Relaxed surfaces of Ac2Au2Pb (P4/mbm)

Miller indices refer to the conventional cell with roughly a = 8.5 Å, c = 4.2 Å. A slab's termination, or an adsorbate's site, needn't be the most stable one. Unless it was free, the lattice is the bulk crystal's, which may come from another functional.

A (201) slab with OH added as an adsorbate (12 Ac, 12 Au, 1 H, 1 O and 6 Pb atoms), relaxed in RPBE with the first 16 atoms held:
32
Lattice="8.6175 0 0 0 12.0385 0 0 0 23.2863" pbc="T T F"
Au 5.418 5.208 6.846
Au 7.508 11.227 6.846
Ac 5.756 1.845 7.123
Ac 7.17 7.865 7.123
Pb 8.616 4.365 7.362
Pb 4.31 10.385 7.362
Ac 1.541 0.87 7.884
Ac 2.768 6.889 7.884
Au 3.186 3.648 8.07
Au 1.122 9.667 8.07
Au 7.594 2.082 9.64
Au 5.332 8.101 9.64
Ac 5.754 4.771 9.975
Ac 7.172 10.79 9.975
Pb 4.309 1.318 10.393
Pb 0 7.337 10.393
Ac 1.472 3.898 10.786
Ac 2.853 9.876 10.839
Au 1.062 0.588 11.126
Au 3.294 6.579 11.181
Au 7.512 4.916 12.586
Au 5.457 10.98 12.714
Ac 7.089 1.761 12.896
Ac 5.931 7.742 13.086
Pb 4.297 4.282 13.399
Pb 0.136 10.639 13.383
Ac 2.941 0.83 13.666
Ac 1.29 6.848 13.77
Au 1.134 3.456 13.915
Au 3.225 9.429 13.949
O 7.772 7.593 14.804
H 7.835 8.374 15.384

A (201) slab (12 Ac, 12 Au and 6 Pb atoms), relaxed in RPBE with the first 16 atoms held:
30
Lattice="8.6175 0 0 0 12.0385 0 0 0 23.2863" pbc="T T F"
Au 5.418 5.208 6.846
Au 7.508 11.227 6.846
Ac 5.756 1.845 7.123
Ac 7.17 7.865 7.123
Pb 8.616 4.365 7.362
Pb 4.31 10.385 7.362
Ac 1.541 0.87 7.884
Ac 2.768 6.889 7.884
Au 3.186 3.648 8.07
Au 1.122 9.667 8.07
Au 7.594 2.082 9.64
Au 5.332 8.101 9.64
Ac 5.754 4.771 9.975
Ac 7.172 10.79 9.975
Pb 4.309 1.318 10.393
Pb 0 7.337 10.393
Ac 1.446 3.901 10.813
Ac 2.857 9.916 10.816
Au 1.025 0.558 11.15
Au 3.28 6.585 11.152
Au 7.494 5.038 12.709
Au 5.434 11.057 12.709
Ac 7.096 1.79 12.916
Ac 5.838 7.814 12.912
Pb 4.319 4.347 13.44
Pb 8.609 10.396 13.478
Ac 2.876 0.839 13.672
Ac 1.429 6.857 13.665
Au 1.121 3.495 13.945
Au 3.19 9.505 13.94
